Relaxed point defects in Mg2GaSbO6 (R3)

Each is one defect in a periodic cell, named by the atoms that it adds and removes. Nearby atoms may have rearranged, and its site needn't be the most stable one. Unless it was free, the lattice is the bulk crystal's, which may come from another functional.

O in place of one Sb atom (Ga8Mg16O49Sb7, charge +1, atomic moments summing to 3.4 μB), loosely relaxed in r2SCAN:
80
Lattice="-5.1128 -8.8557 0 -10.2257 0 0 -5.1128 -2.9519 -9.2989" pbc="T T T"
Mg -10.268 -8.91 -9.016
Mg -15.348 -8.824 -9.016
Mg -12.813 -4.376 -9.032
Mg -7.654 -4.42 -9
O -9.292 -7.284 -8.314
O -11.877 -5.998 -8.291
O -9.525 -4.418 -8.27
O -9.196 -10.399 -8.085
O -14.299 -10.306 -8.094
O -17.154 -8.982 -8.07
O -14.543 -7.198 -8.109
O -6.653 -5.968 -8.112
O -14.634 -4.528 -8.1
O -11.951 -2.814 -8.054
O -6.854 -2.744 -8.08
O -12.03 -8.914 -8.03
Ga -10.153 -2.934 -7.377
Ga -7.695 -7.38 -7.259
Ga -12.814 -7.312 -7.304
Ga -5.114 -2.945 -7.244
Sb -17.881 -10.349 -6.768
Sb -12.776 -10.299 -6.762
Sb -15.365 -5.889 -6.796
O -8.384 -8.763 -5.864
O -13.639 -6.081 -5.875
O -11.085 -4.81 -5.855
O -5.82 -4.302 -5.855
O -8.721 -2.895 -5.891
O -16.154 -10.608 -5.845
O -11.059 -10.47 -5.832
O -13.448 -8.706 -5.828
O -16.318 -7.316 -5.843
O -11.216 -7.117 -5.775
O -8.141 -6.12 -5.834
O -10.434 -5.968 -5.835
O -13.789 -2.891 -5.841
Mg -15.329 -8.873 -5.013
Mg -10.172 -8.867 -4.965
Mg -7.651 -4.371 -4.997
Mg -12.933 -4.462 -4.943
Mg -12.861 -7.375 -4.272
Mg -7.629 -7.393 -4.289
Mg -10.191 -2.876 -4.268
Mg -5.127 -2.927 -4.329
O -11.749 -8.874 -3.465
O -9.225 -4.474 -3.474
O -12.055 -3.082 -3.466
O -6.969 -3.046 -3.466
O -6.64 -8.934 -3.45
O -14.653 -7.46 -3.414
O -9.498 -7.479 -3.45
O -11.997 -5.743 -3.419
O -6.852 -5.713 -3.424
O -4.113 -4.471 -3.427
O -9.38 -1.256 -3.445
O -4.289 -1.289 -3.446
Ga -10.229 -5.894 -2.597
Ga -5.143 -5.869 -2.563
Ga -2.56 -1.483 -2.598
Ga -7.642 -1.443 -2.602
Sb -15.345 -8.837 -2.117
Sb -10.221 -8.841 -2.124
Sb -12.788 -4.409 -2.114
Sb -7.673 -4.404 -2.134
O -13.615 -8.985 -1.203
O -8.49 -8.992 -1.215
O -10.937 -7.267 -1.194
O -5.855 -7.271 -1.186
O -13.794 -5.811 -1.167
O -8.683 -5.809 -1.209
O -11.059 -4.585 -1.212
O -5.956 -4.572 -1.199
O -8.413 -2.826 -1.23
O -3.273 -2.826 -1.219
O -11.229 -1.403 -1.207
O -6.141 -1.391 -1.237
Mg -7.693 -7.356 -0.356
Mg -10.233 -2.945 -0.36
Mg -12.777 -7.355 -0.345
Mg -5.122 -2.905 -0.223

O in place of one Sb atom (Ga8Mg16O49Sb7, charge +3, atomic moments summing to 1.6 μB), loosely relaxed in r2SCAN:
80
Lattice="-5.1128 -8.8557 0 -10.2257 0 0 -5.1128 -2.9519 -9.2989" pbc="T T T"
Mg -7.577 -4.383 -9.053
Mg -10.377 -9.051 -8.971
Mg -15.282 -8.843 -9.013
Mg -12.828 -4.385 -9.005
O -8.988 -7.61 -8.801
O -11.845 -6.056 -8.334
O -9.497 -4.407 -8.341
O -14.308 -10.366 -8.106
O -9.179 -10.428 -8.056
O -12.115 -8.948 -8.095
O -14.565 -7.193 -8.058
O -14.661 -4.544 -8.075
O -6.829 -2.743 -8.109
O -17.026 -9.121 -8.029
O -6.745 -5.95 -8.025
O -11.959 -2.883 -7.985
Ga -7.542 -7.533 -7.369
Ga -10.184 -2.902 -7.294
Ga -12.804 -7.345 -7.234
Ga -5.128 -2.963 -7.211
Sb -12.778 -10.317 -6.785
Sb -17.9 -10.386 -6.714
Sb -15.369 -5.886 -6.75
O -10.156 -5.681 -6.213
O -8.416 -8.664 -5.963
O -8.855 -5.815 -5.89
O -8.712 -2.893 -5.905
O -16.176 -10.582 -5.792
O -11.068 -10.51 -5.848
O -13.514 -8.759 -5.835
O -11.438 -7.524 -5.827
O -16.429 -7.282 -5.832
O -13.631 -6.059 -5.849
O -10.792 -4.522 -5.781
O -5.853 -4.323 -5.812
O -13.799 -2.909 -5.785
Mg -15.361 -8.856 -5.007
Mg -10.223 -8.876 -5.005
Mg -12.833 -4.475 -4.959
Mg -7.675 -4.311 -4.96
Mg -12.819 -7.393 -4.273
Mg -7.676 -7.44 -4.297
Mg -10.184 -2.868 -4.261
Mg -5.117 -2.929 -4.307
O -9.527 -7.457 -3.484
O -6.964 -5.714 -3.514
O -12.054 -3.054 -3.49
O -4.272 -1.261 -3.48
O -11.765 -8.905 -3.424
O -6.621 -8.905 -3.447
O -14.622 -7.426 -3.385
O -9.255 -4.432 -3.412
O -6.964 -3.049 -3.426
O -9.364 -1.25 -3.419
O -12.021 -5.74 -3.347
O -4.104 -4.511 -3.332
Ga -5.277 -5.882 -2.699
Ga -10.234 -5.894 -2.582
Ga -7.636 -1.448 -2.569
Ga -2.552 -1.436 -2.622
Sb -15.312 -8.837 -2.106
Sb -10.224 -8.834 -2.145
Sb -7.711 -4.4 -2.121
Sb -12.73 -4.316 -2.118
O -3.261 -2.755 -1.253
O -13.596 -8.963 -1.169
O -8.495 -8.983 -1.225
O -10.936 -7.266 -1.197
O -5.831 -7.242 -1.23
O -8.688 -5.822 -1.211
O -5.969 -4.632 -1.246
O -11.047 -4.548 -1.171
O -8.367 -2.825 -1.158
O -11.2 -1.402 -1.214
O -6.093 -1.386 -1.194
O -3.447 -5.504 -0.675
Mg -7.706 -7.363 -0.372
Mg -5.101 -2.972 -0.367
Mg -10.2 -2.931 -0.331
Mg -12.694 -7.423 -0.242

O in place of one Sb atom (Ga8Mg16O49Sb7, charge -1, atomic moments summing to 1.7 μB), loosely relaxed in r2SCAN:
80
Lattice="-5.1128 -8.8557 0 -10.2257 0 0 -5.1128 -2.9519 -9.2989" pbc="T T T"
Mg -10.237 -8.893 -9.009
Mg -15.352 -8.843 -8.976
Mg -12.808 -4.405 -9.022
Mg -7.657 -4.419 -9.005
O -9.336 -7.333 -8.282
O -11.934 -6.004 -8.325
O -9.452 -4.422 -8.27
O -9.196 -10.418 -8.094
O -14.319 -10.345 -8.067
O -17.168 -8.975 -8.059
O -12.038 -8.95 -8.056
O -14.529 -7.218 -8.091
O -6.657 -5.967 -8.096
O -14.64 -4.549 -8.096
O -11.956 -2.809 -8.078
O -6.841 -2.759 -8.082
Ga -12.739 -7.293 -7.295
Ga -10.17 -3.054 -7.331
Ga -7.816 -7.32 -7.246
Ga -5.107 -2.961 -7.238
Sb -17.874 -10.348 -6.778
Sb -12.784 -10.313 -6.771
Sb -15.364 -5.931 -6.782
O -10.452 -5.89 -6.172
O -5.828 -4.325 -5.853
O -8.689 -2.895 -5.855
O -16.157 -10.624 -5.84
O -11.055 -10.468 -5.841
O -8.39 -8.795 -5.838
O -13.434 -8.722 -5.817
O -16.296 -7.358 -5.835
O -11.253 -7.082 -5.787
O -13.646 -6.068 -5.848
O -8.274 -6.139 -5.792
O -11.007 -4.619 -5.808
O -13.782 -2.899 -5.848
Mg -15.317 -8.899 -5.024
Mg -10.207 -8.799 -5.008
Mg -12.857 -4.458 -4.969
Mg -7.683 -4.441 -5.026
Mg -12.835 -7.353 -4.303
Mg -7.636 -7.396 -4.338
Mg -10.196 -2.946 -4.305
Mg -5.124 -2.937 -4.346
O -11.758 -8.881 -3.457
O -6.637 -8.944 -3.458
O -12.049 -3.083 -3.451
O -6.957 -3.062 -3.462
O -9.386 -1.287 -3.457
O -4.292 -1.303 -3.453
O -14.638 -7.484 -3.425
O -9.505 -7.49 -3.443
O -11.985 -5.743 -3.404
O -6.845 -5.737 -3.423
O -9.212 -4.491 -3.446
O -4.102 -4.476 -3.439
Ga -10.226 -5.903 -2.592
Ga -5.124 -5.886 -2.577
Ga -7.649 -1.465 -2.602
Ga -2.56 -1.487 -2.599
Sb -15.343 -8.856 -2.131
Sb -10.211 -8.865 -2.121
Sb -12.792 -4.42 -2.106
Sb -7.658 -4.417 -2.126
O -8.461 -8.979 -1.258
O -8.434 -2.835 -1.259
O -13.616 -9.003 -1.211
O -10.93 -7.285 -1.192
O -5.845 -7.294 -1.192
O -13.781 -5.871 -1.23
O -8.676 -5.82 -1.197
O -11.064 -4.597 -1.192
O -5.938 -4.589 -1.215
O -3.272 -2.837 -1.22
O -11.215 -1.418 -1.209
O -6.129 -1.411 -1.235
Mg -12.769 -7.375 -0.344
Mg -7.684 -7.364 -0.346
Mg -10.228 -2.961 -0.342
Mg -5.111 -2.945 -0.079

O in place of one Sb atom (Ga8Mg16O49Sb7, charge -3), loosely relaxed in r2SCAN:
80
Lattice="-5.1128 -8.8557 0 -10.2257 0 0 -5.1128 -2.9519 -9.2989" pbc="T T T"
Mg -10.231 -5.892 -9.227
Mg -10.231 -8.873 -9.002
Mg -15.337 -8.842 -8.951
Mg -12.815 -4.404 -9.014
Mg -7.644 -4.404 -9.015
O -9.339 -7.364 -8.302
O -11.943 -5.908 -8.295
O -9.392 -4.392 -8.307
O -14.34 -10.371 -8.079
O -9.201 -10.409 -8.092
O -17.158 -8.959 -8.062
O -12.075 -8.964 -8.096
O -14.515 -7.213 -8.069
O -6.655 -5.95 -8.091
O -14.655 -4.528 -8.101
O -11.964 -2.785 -8.076
O -6.84 -2.746 -8.097
Ga -7.889 -7.266 -7.273
Ga -12.577 -7.224 -7.273
Ga -10.175 -3.142 -7.311
Ga -5.123 -2.946 -7.235
Sb -17.869 -10.312 -6.78
Sb -12.816 -10.287 -6.778
Sb -15.345 -5.932 -6.783
O -11.067 -10.49 -5.854
O -5.829 -4.325 -5.854
O -13.764 -2.887 -5.851
O -16.184 -10.544 -5.814
O -13.572 -8.791 -5.808
O -8.396 -8.767 -5.828
O -11.381 -7.404 -5.797
O -16.369 -7.293 -5.823
O -13.653 -6.031 -5.822
O -8.455 -6.033 -5.794
O -10.206 -5.792 -5.803
O -10.828 -4.345 -5.778
O -8.647 -2.867 -5.832
Mg -15.382 -8.862 -5.022
Mg -10.251 -8.799 -5.048
Mg -12.734 -4.452 -5.025
Mg -7.67 -4.406 -5.014
Mg -12.809 -7.393 -4.388
Mg -7.687 -7.364 -4.365
Mg -5.104 -2.942 -4.363
Mg -10.193 -2.936 -4.348
O -6.653 -8.916 -3.456
O -4.102 -4.467 -3.452
O -6.939 -3.065 -3.453
O -4.301 -1.302 -3.465
O -11.783 -8.903 -3.423
O -14.64 -7.488 -3.449
O -9.516 -7.492 -3.441
O -11.974 -5.724 -3.436
O -6.855 -5.736 -3.427
O -9.201 -4.471 -3.422
O -12.043 -3.066 -3.446
O -9.406 -1.294 -3.435
Ga -10.23 -5.9 -2.614
Ga -5.117 -5.886 -2.595
Ga -7.658 -1.474 -2.593
Ga -2.568 -1.48 -2.605
Sb -10.223 -8.868 -2.125
Sb -15.341 -8.845 -2.138
Sb -12.804 -4.42 -2.12
Sb -7.656 -4.411 -2.109
O -8.45 -8.959 -1.295
O -13.77 -5.906 -1.286
O -8.46 -2.824 -1.283
O -13.627 -8.991 -1.197
O -10.933 -7.279 -1.197
O -5.848 -7.289 -1.2
O -8.68 -5.82 -1.195
O -11.071 -4.595 -1.198
O -5.936 -4.6 -1.221
O -3.263 -2.826 -1.238
O -11.212 -1.406 -1.209
O -6.134 -1.406 -1.229
Mg -12.764 -7.364 -0.334
Mg -7.689 -7.363 -0.332
Mg -10.231 -2.964 -0.334

O in place of one Sb atom (Ga8Mg16O49Sb7, charge -5), loosely relaxed in r2SCAN:
80
Lattice="-5.1128 -8.8557 0 -10.2257 0 0 -5.1128 -2.9519 -9.2989" pbc="T T T"
Mg -10.212 -5.885 -9.28
Mg -10.242 -8.889 -8.988
Mg -12.809 -4.365 -9.009
Mg -7.618 -4.41 -8.989
Mg -15.343 -8.828 -8.923
O -11.963 -5.942 -8.469
O -9.377 -7.358 -8.331
O -9.388 -4.398 -8.341
O -14.325 -10.37 -8.088
O -9.207 -10.416 -8.083
O -12.081 -8.969 -8.12
O -17.188 -8.94 -8.088
O -14.505 -7.21 -8.108
O -6.644 -5.961 -8.114
O -14.626 -4.542 -8.095
O -6.831 -2.753 -8.085
O -11.948 -2.739 -8.133
Ga -10.137 -3.124 -7.349
Ga -7.987 -7.191 -7.231
Ga -12.362 -7.09 -7.198
Ga -5.109 -2.973 -7.218
Sb -17.842 -10.304 -6.786
Sb -12.786 -10.247 -6.757
Sb -15.348 -5.999 -6.794
O -5.794 -4.361 -5.857
O -11.005 -3.894 -5.86
O -13.753 -2.895 -5.859
O -8.61 -2.872 -5.859
O -11.041 -10.545 -5.84
O -16.192 -10.388 -5.793
O -8.393 -8.806 -5.816
O -11.411 -7.687 -5.809
O -16.222 -7.362 -5.773
O -13.65 -6.083 -5.834
O -8.265 -6.129 -5.797
O -11.053 -5.412 -5.809
O -13.626 -8.901 -5.713
Mg -12.694 -4.515 -5.074
Mg -7.707 -4.481 -5.112
Mg -10.2 -8.852 -5.037
Mg -15.364 -8.861 -4.945
Mg -12.776 -7.448 -4.44
Mg -7.639 -7.355 -4.438
Mg -5.092 -2.978 -4.385
Mg -10.192 -2.89 -4.382
O -9.203 -4.48 -3.459
O -6.926 -3.073 -3.464
O -11.784 -8.92 -3.387
O -6.648 -8.906 -3.406
O -14.606 -7.499 -3.393
O -9.503 -7.513 -3.437
O -12 -5.772 -3.356
O -6.833 -5.76 -3.411
O -4.082 -4.477 -3.45
O -12.02 -3.062 -3.403
O -9.416 -1.301 -3.389
O -4.295 -1.326 -3.444
Ga -10.223 -5.906 -2.651
Ga -5.103 -5.887 -2.588
Ga -7.652 -1.494 -2.591
Ga -2.559 -1.486 -2.591
Sb -10.221 -8.867 -2.118
Sb -15.337 -8.846 -2.093
Sb -12.788 -4.42 -2.11
Sb -7.649 -4.422 -2.143
O -8.443 -8.963 -1.287
O -13.782 -5.893 -1.26
O -8.472 -2.832 -1.329
O -13.618 -8.988 -1.168
O -10.92 -7.281 -1.186
O -5.849 -7.295 -1.167
O -8.677 -5.826 -1.222
O -11.055 -4.593 -1.192
O -5.925 -4.609 -1.246
O -3.263 -2.827 -1.226
O -11.203 -1.41 -1.171
O -6.124 -1.412 -1.226
Mg -7.695 -7.357 -0.302
Mg -12.756 -7.339 -0.313
Mg -10.204 -2.978 -0.307

O in place of one Sb atom (Ga8Mg16O49Sb7, charge +2, atomic moments summing to 0.8 μB), loosely relaxed in r2SCAN:
80
Lattice="-5.1128 -8.8557 0 -10.2257 0 0 -5.1128 -2.9519 -9.2989" pbc="T T T"
Mg -10.382 -9.04 -8.97
Mg -15.281 -8.848 -8.992
Mg -12.826 -4.385 -9.02
Mg -7.686 -4.396 -9.01
O -8.988 -7.609 -8.804
O -11.868 -6.048 -8.343
O -9.52 -4.532 -8.265
O -14.32 -10.391 -8.104
O -12.116 -8.95 -8.086
O -14.552 -7.192 -8.056
O -14.656 -4.538 -8.075
O -6.838 -2.75 -8.105
O -9.178 -10.417 -8.05
O -17.033 -9.1 -8.025
O -6.722 -5.955 -8.037
O -11.96 -2.878 -8.002
Ga -7.565 -7.508 -7.355
Ga -10.144 -3.051 -7.371
Ga -12.787 -7.334 -7.235
Ga -5.133 -2.954 -7.214
Sb -12.803 -10.327 -6.783
Sb -15.363 -5.883 -6.753
Sb -17.87 -10.397 -6.715
O -10.102 -5.683 -6.254
O -8.41 -8.678 -5.959
O -11.074 -10.501 -5.851
O -8.703 -2.889 -5.876
O -16.169 -10.586 -5.792
O -13.515 -8.751 -5.838
O -11.405 -7.486 -5.835
O -16.428 -7.273 -5.828
O -13.631 -6.05 -5.843
O -8.831 -5.869 -5.829
O -10.755 -4.551 -5.757
O -5.851 -4.321 -5.814
O -13.793 -2.914 -5.792
Mg -15.366 -8.863 -5.02
Mg -10.22 -8.865 -5.011
Mg -12.793 -4.471 -4.973
Mg -7.682 -4.334 -4.965
Mg -12.822 -7.379 -4.286
Mg -7.688 -7.432 -4.298
Mg -10.174 -2.873 -4.294
Mg -5.114 -2.928 -4.314
O -6.615 -8.896 -3.46
O -9.533 -7.452 -3.48
O -6.962 -5.714 -3.5
O -12.045 -3.047 -3.491
O -4.274 -1.263 -3.493
O -11.766 -8.89 -3.446
O -14.616 -7.415 -3.377
O -9.253 -4.427 -3.394
O -6.965 -3.053 -3.431
O -9.367 -1.247 -3.42
O -12.022 -5.739 -3.341
O -4.104 -4.509 -3.34
Ga -5.273 -5.872 -2.686
Ga -10.232 -5.89 -2.572
Ga -7.634 -1.441 -2.59
Ga -2.551 -1.422 -2.619
Sb -10.224 -8.836 -2.152
Sb -15.319 -8.833 -2.11
Sb -7.71 -4.391 -2.11
Sb -12.735 -4.308 -2.124
O -8.477 -8.961 -1.278
O -3.27 -2.753 -1.263
O -13.606 -8.95 -1.171
O -10.938 -7.265 -1.197
O -5.835 -7.238 -1.223
O -8.686 -5.818 -1.195
O -5.962 -4.613 -1.24
O -11.052 -4.547 -1.169
O -8.394 -2.817 -1.169
O -11.22 -1.385 -1.205
O -6.126 -1.388 -1.24
O -3.445 -5.506 -0.679
Mg -7.712 -7.378 -0.366
Mg -10.227 -2.915 -0.327
Mg -5.098 -2.908 -0.299
Mg -12.691 -7.419 -0.235

O in place of one Sb atom (Ga8Mg16O49Sb7, charge -2, atomic moments summing to 0.9 μB), loosely relaxed in r2SCAN:
80
Lattice="-5.1128 -8.8557 0 -10.2257 0 0 -5.1128 -2.9519 -9.2989" pbc="T T T"
Mg -10.238 -5.912 -9.228
Mg -10.22 -8.881 -9.002
Mg -15.353 -8.845 -8.971
Mg -12.818 -4.422 -9.025
Mg -7.663 -4.419 -8.999
O -11.968 -5.952 -8.307
O -9.368 -7.373 -8.246
O -9.416 -4.408 -8.25
O -9.196 -10.43 -8.098
O -14.321 -10.341 -8.065
O -17.155 -8.987 -8.058
O -12.045 -8.952 -8.061
O -14.544 -7.229 -8.086
O -6.657 -5.97 -8.095
O -14.656 -4.548 -8.101
O -11.96 -2.808 -8.085
O -6.839 -2.755 -8.085
Ga -7.871 -7.312 -7.279
Ga -12.712 -7.249 -7.337
Ga -10.171 -3.075 -7.343
Ga -5.109 -2.965 -7.24
Sb -17.871 -10.346 -6.784
Sb -12.784 -10.306 -6.775
Sb -15.367 -5.94 -6.783
O -10.45 -5.878 -6.176
O -5.829 -4.325 -5.854
O -13.778 -2.901 -5.85
O -16.156 -10.629 -5.838
O -11.051 -10.461 -5.845
O -8.376 -8.812 -5.817
O -13.431 -8.718 -5.819
O -16.284 -7.364 -5.823
O -11.255 -7.071 -5.774
O -13.66 -6.063 -5.835
O -8.255 -6.145 -5.786
O -10.994 -4.599 -5.786
O -8.677 -2.881 -5.841
Mg -15.31 -8.905 -5.031
Mg -10.203 -8.782 -5.024
Mg -12.852 -4.46 -4.976
Mg -7.685 -4.444 -5.032
Mg -7.625 -7.401 -4.352
Mg -5.122 -2.936 -4.353
Mg -12.838 -7.345 -4.319
Mg -10.193 -2.954 -4.314
O -6.635 -8.95 -3.459
O -11.76 -8.878 -3.466
O -9.206 -4.498 -3.451
O -6.95 -3.062 -3.469
O -9.387 -1.284 -3.466
O -4.291 -1.308 -3.456
O -14.64 -7.487 -3.431
O -9.502 -7.492 -3.447
O -11.982 -5.738 -3.407
O -6.844 -5.741 -3.418
O -4.102 -4.473 -3.444
O -12.045 -3.085 -3.448
Ga -10.225 -5.905 -2.596
Ga -5.122 -5.885 -2.575
Ga -7.647 -1.468 -2.606
Ga -2.562 -1.491 -2.595
Sb -15.342 -8.856 -2.134
Sb -10.211 -8.872 -2.127
Sb -12.803 -4.423 -2.098
Sb -7.652 -4.408 -2.12
O -8.452 -8.968 -1.275
O -13.773 -5.902 -1.262
O -8.468 -2.828 -1.302
O -13.617 -9.003 -1.214
O -10.927 -7.287 -1.196
O -5.844 -7.298 -1.191
O -8.677 -5.818 -1.199
O -11.066 -4.601 -1.194
O -5.936 -4.596 -1.218
O -3.268 -2.833 -1.219
O -11.213 -1.417 -1.209
O -6.136 -1.404 -1.243
Mg -12.766 -7.379 -0.34
Mg -7.681 -7.36 -0.341
Mg -10.231 -2.966 -0.335

O in place of one Sb atom (Ga8Mg16O49Sb7, charge -4, atomic moments summing to 0.9 μB), loosely relaxed in r2SCAN:
80
Lattice="-5.1128 -8.8557 0 -10.2257 0 0 -5.1128 -2.9519 -9.2989" pbc="T T T"
Mg -10.228 -5.883 -9.231
Mg -10.243 -8.879 -8.995
Mg -12.813 -4.393 -9.007
Mg -7.635 -4.42 -8.99
Mg -15.34 -8.828 -8.948
O -9.345 -7.365 -8.33
O -11.939 -5.903 -8.322
O -9.398 -4.377 -8.311
O -14.34 -10.37 -8.093
O -9.211 -10.414 -8.093
O -12.089 -8.988 -8.12
O -17.174 -8.943 -8.074
O -14.474 -7.218 -8.079
O -6.617 -5.973 -8.112
O -14.643 -4.535 -8.096
O -11.966 -2.757 -8.108
O -6.84 -2.761 -8.089
Ga -12.523 -7.213 -7.271
Ga -7.933 -7.223 -7.251
Ga -10.179 -3.108 -7.333
Ga -5.118 -2.964 -7.224
Sb -17.869 -10.301 -6.788
Sb -12.814 -10.294 -6.77
Sb -15.331 -5.969 -6.771
O -5.801 -4.34 -5.852
O -13.771 -2.874 -5.852
O -16.193 -10.505 -5.818
O -11.068 -10.515 -5.849
O -13.61 -8.867 -5.776
O -8.391 -8.799 -5.818
O -11.426 -7.541 -5.83
O -16.216 -7.369 -5.794
O -8.232 -6.127 -5.802
O -13.628 -6.026 -5.823
O -10.443 -5.484 -5.77
O -11.003 -4.147 -5.813
O -8.661 -2.891 -5.848
Mg -10.238 -8.792 -5.069
Mg -7.696 -4.472 -5.079
Mg -15.364 -8.904 -4.982
Mg -12.804 -4.435 -4.991
Mg -12.797 -7.422 -4.435
Mg -7.634 -7.363 -4.417
Mg -10.211 -2.922 -4.358
Mg -5.125 -2.942 -4.368
O -9.509 -7.502 -3.45
O -6.944 -3.067 -3.459
O -4.304 -1.311 -3.455
O -11.792 -8.911 -3.407
O -6.647 -8.915 -3.434
O -14.612 -7.496 -3.412
O -11.99 -5.718 -3.43
O -6.834 -5.749 -3.405
O -9.203 -4.467 -3.442
O -4.103 -4.454 -3.438
O -12.047 -3.052 -3.419
O -9.416 -1.307 -3.411
Ga -10.228 -5.902 -2.656
Ga -5.107 -5.888 -2.586
Ga -7.657 -1.482 -2.588
Ga -2.572 -1.473 -2.592
Sb -10.228 -8.863 -2.133
Sb -15.339 -8.846 -2.118
Sb -12.796 -4.416 -2.102
Sb -7.652 -4.42 -2.127
O -8.454 -8.958 -1.293
O -13.77 -5.903 -1.278
O -8.456 -2.831 -1.292
O -13.625 -8.998 -1.18
O -10.935 -7.272 -1.206
O -5.846 -7.294 -1.18
O -8.684 -5.823 -1.214
O -11.059 -4.59 -1.2
O -5.937 -4.597 -1.221
O -3.263 -2.823 -1.222
O -11.211 -1.405 -1.187
O -6.129 -1.403 -1.225
Mg -12.76 -7.356 -0.332
Mg -7.698 -7.363 -0.329
Mg -10.212 -2.966 -0.318

Mg in place of one O atom (Ga8Mg17O47Sb8, charge +2), loosely relaxed in r2SCAN:
80
Lattice="-5.1128 -8.8557 0 -10.2257 0 0 -5.1128 -2.9519 -9.2989" pbc="T T T"
Mg -15.381 -8.875 -8.974
Mg -10.254 -8.834 -9.041
Mg -12.763 -4.465 -9.046
Mg -7.709 -4.495 -8.794
O -9.325 -10.478 -8.301
O -11.882 -2.829 -8.249
O -17.263 -9.054 -8.108
O -12.055 -8.984 -8.085
O -14.529 -7.226 -8.072
O -11.761 -5.972 -8.096
O -9.531 -4.548 -8.063
O -6.947 -2.798 -8.106
O -14.347 -10.353 -8.039
O -9.408 -7.242 -8.05
O -6.645 -5.997 -8.036
O -14.575 -4.537 -8.047
Ga -5.242 -2.982 -7.395
Ga -12.774 -7.38 -7.26
Ga -7.675 -7.461 -7.188
Ga -10.23 -2.934 -7.229
Sb -18.029 -10.545 -6.988
Sb -12.783 -10.325 -6.766
Sb -15.33 -5.921 -6.753
Sb -10.22 -5.902 -6.768
O -10.978 -10.534 -5.904
O -10.962 -4.307 -5.85
O -5.75 -4.275 -5.854
O -16.193 -10.468 -5.797
O -13.434 -8.752 -5.828
O -8.355 -8.793 -5.78
O -16.338 -7.323 -5.813
O -11.244 -7.279 -5.838
O -13.617 -6.091 -5.837
O -8.495 -6.058 -5.842
O -8.654 -2.887 -5.841
Mg -15.245 -8.833 -5.056
Mg -10.246 -8.809 -5.07
Mg -12.715 -4.585 -4.967
Mg -7.658 -4.426 -5.005
Mg -17.776 -10.196 -4.557
Mg -12.769 -7.405 -4.339
Mg -7.678 -7.293 -4.326
Mg -10.165 -2.972 -4.348
Mg -5.244 -2.954 -4.255
O -11.731 -8.961 -3.495
O -14.631 -7.499 -3.458
O -6.836 -5.693 -3.462
O -4.071 -4.438 -3.488
O -7.02 -3.063 -3.453
O -9.5 -7.518 -3.443
O -11.964 -5.723 -3.44
O -9.225 -4.506 -3.433
O -12.093 -2.957 -3.434
O -4.162 -1.368 -3.439
O -9.446 -1.292 -3.442
O -6.742 -8.933 -3.339
Ga -10.222 -5.914 -2.584
Ga -5.119 -5.894 -2.618
Ga -7.694 -1.477 -2.606
Sb -10.238 -8.861 -2.151
Ga -2.561 -1.47 -2.162
Sb -15.329 -8.838 -2.118
Sb -12.789 -4.431 -2.13
Sb -7.69 -4.433 -2.119
O -13.588 -9.03 -1.252
O -10.955 -7.273 -1.251
O -13.817 -5.833 -1.254
O -6.097 -1.455 -1.276
O -5.876 -7.274 -1.247
O -8.689 -5.842 -1.197
O -11.082 -4.583 -1.205
O -5.947 -4.579 -1.227
O -8.403 -2.855 -1.2
O -8.584 -9.026 -1.098
O -3.261 -2.902 -1.095
O -11.193 -1.374 -1.087
Mg -12.788 -7.372 -0.478
Mg -7.697 -7.37 -0.341
Mg -10.215 -2.985 -0.328
Mg -5.14 -2.962 -0.33

Mg in place of one O atom (Ga8Mg17O47Sb8, charge +4), loosely relaxed in r2SCAN:
80
Lattice="-5.1128 -8.8557 0 -10.2257 0 0 -5.1128 -2.9519 -9.2989" pbc="T T T"
Mg -10.224 -5.919 -9.297
Mg -15.272 -8.826 -9.052
Mg -7.699 -4.441 -9.075
Mg -10.212 -8.846 -9.013
Mg -12.747 -4.445 -9.032
O -17.152 -8.854 -8.236
O -6.619 -5.907 -8.153
O -6.941 -2.764 -8.235
O -14.355 -10.384 -8.113
O -9.142 -10.444 -8.091
O -12.054 -8.95 -8.144
O -14.47 -7.178 -8.144
O -14.552 -4.508 -8.135
O -11.939 -2.799 -8.071
O -9.416 -7.242 -8.009
O -11.749 -5.917 -8.004
O -9.454 -4.575 -8.007
Ga -5.243 -2.969 -7.584
Ga -12.76 -7.374 -7.255
Ga -7.64 -7.268 -7.286
Ga -10.169 -2.976 -7.232
Sb -17.732 -10.158 -6.969
Sb -12.798 -10.3 -6.855
Sb -15.296 -5.908 -6.844
Sb -10.213 -5.916 -6.653
O -10.967 -10.497 -6.052
O -5.78 -4.267 -6.002
O -16.175 -10.493 -5.875
O -8.354 -8.824 -5.872
O -13.471 -8.748 -5.884
O -16.333 -7.298 -5.923
O -13.621 -6.045 -5.855
O -8.617 -2.857 -5.863
O -11.242 -7.318 -5.802
O -8.462 -6.099 -5.82
O -10.919 -4.306 -5.799
Mg -10.21 -8.865 -5.07
Mg -7.655 -4.443 -5.054
Mg -15.31 -8.828 -5.041
Mg -12.655 -4.621 -4.904
Mg -5.276 -2.932 -4.713
Mg -12.764 -7.451 -4.357
Mg -7.628 -7.37 -4.363
Mg -10.2 -2.947 -4.347
O -11.738 -8.976 -3.461
O -6.623 -8.891 -3.495
O -14.584 -7.509 -3.476
O -9.484 -7.537 -3.5
O -6.8 -5.715 -3.454
O -9.167 -4.488 -3.484
O -4.135 -4.378 -3.485
O -12.087 -3.084 -3.491
O -4.317 -1.47 -3.507
O -9.408 -1.307 -3.486
O -11.966 -5.781 -3.419
O -6.823 -3.055 -3.439
Ga -5.072 -5.949 -2.654
Ga -2.499 -1.439 -2.687
Ga -10.185 -5.924 -2.645
Ga -7.714 -1.48 -2.641
Mg -5.075 -2.964 -2.36
Sb -15.323 -8.861 -2.167
Sb -10.212 -8.834 -2.172
Sb -7.677 -4.458 -2.147
Sb -12.718 -4.441 -2.116
O -8.485 -9.061 -1.309
O -13.799 -5.821 -1.259
O -10.999 -4.577 -1.251
O -8.344 -2.847 -1.263
O -11.235 -1.421 -1.261
O -13.583 -9.048 -1.241
O -10.923 -7.288 -1.238
O -5.783 -7.271 -1.219
O -8.655 -5.871 -1.249
O -5.896 -4.459 -1.242
O -3.39 -2.906 -1.232
O -5.978 -1.508 -1.24
Mg -12.773 -7.378 -0.509
Mg -7.66 -7.405 -0.438
Mg -10.187 -2.934 -0.416
